Relaxed structures: P-1 HfZrO4(110) [baddeleyite (110)] on P42/mnm TiO2(100)

1 cell of HfZrO4(110) on 3 of TiO2(100), with [001] along [01-1]; the film is strained by +4.4% and +1.7% in the plane and −2.1% along its normal. The learned potential PET-MAD placed the film on the substrate, for up to three pairs of terminations. DFT then relaxed up to 6 Å on each side of the interface, with the rest of the substrate held and the rest of the film rigid, and the same atoms of each slab alone.

The strained slab of P-1 HfZrO4(110) [baddeleyite (110)] alone (10 Hf, 40 O and 10 Zr atoms), relaxed in r2SCAN+rVV10:
60
Lattice="2.9574 4.5875 0 -5.9148 4.5875 0 0 0 30.24" pbc="T T F"
O -2.394 5.629 7.016
O -3.695 3.465 7.092
O 0.327 4.304 7.149
O -0.525 1.762 7.331
Zr -4.539 5.361 7.384
Hf -1.586 3.676 7.52
O -2.755 8.677 8.443
Hf -1.726 6.852 8.57
Zr 1.288 5.043 8.671
O -2.482 2.412 9.018
O -3.863 6.243 8.96
O -1.138 4.778 9.173
O 1.025 3.844 10.461
O -0.394 1.548 10.579
O -2.115 7.063 10.635
Zr -1.329 3.456 10.812
Hf -4.19 6.314 10.976
O -3.144 4.526 11.167
O -2.488 2.13 11.956
Hf 1.549 4.958 12.203
Zr -1.314 7.762 12.372
O -0.502 4.163 12.488
O -5.172 5.153 12.585
O -3.667 7.449 12.664
O -1.615 6.425 14.021
O -3.062 4.131 14.102
O 1.138 5.117 14.2
Zr -3.968 6.109 14.317
Hf -0.915 4.327 14.486
O 0.165 2.564 14.733
O -5.119 4.736 15.504
Hf -1.082 7.564 15.752
Zr -0.987 1.193 15.92
O -3.133 6.769 16.037
O -1.889 3.172 16.133
O -0.384 5.468 16.213
O 0.222 2.149 17.65
O 1.668 4.444 17.569
O -1.493 7.723 17.748
Zr -0.684 4.128 17.865
Hf -3.546 6.933 18.034
O -2.466 5.17 18.281
O -1.806 2.78 19.069
Hf -0.761 0.989 19.257
Zr -3.625 3.849 19.423
O 0.124 4.832 19.6
O -4.558 5.754 19.656
O -3.023 8.049 19.775
O -0.852 7.116 21.065
O -2.466 4.898 21.223
O -1.087 1.064 21.277
Zr -3.28 6.848 21.573
Hf -0.272 5.039 21.667
O 0.764 3.22 21.808
Hf -3.369 3.63 22.72
Zr -0.425 1.94 22.854
O -4.428 5.536 22.911
O -2.322 7.585 23.103
O -1.266 3.828 23.151
O 0.395 6.252 23.228
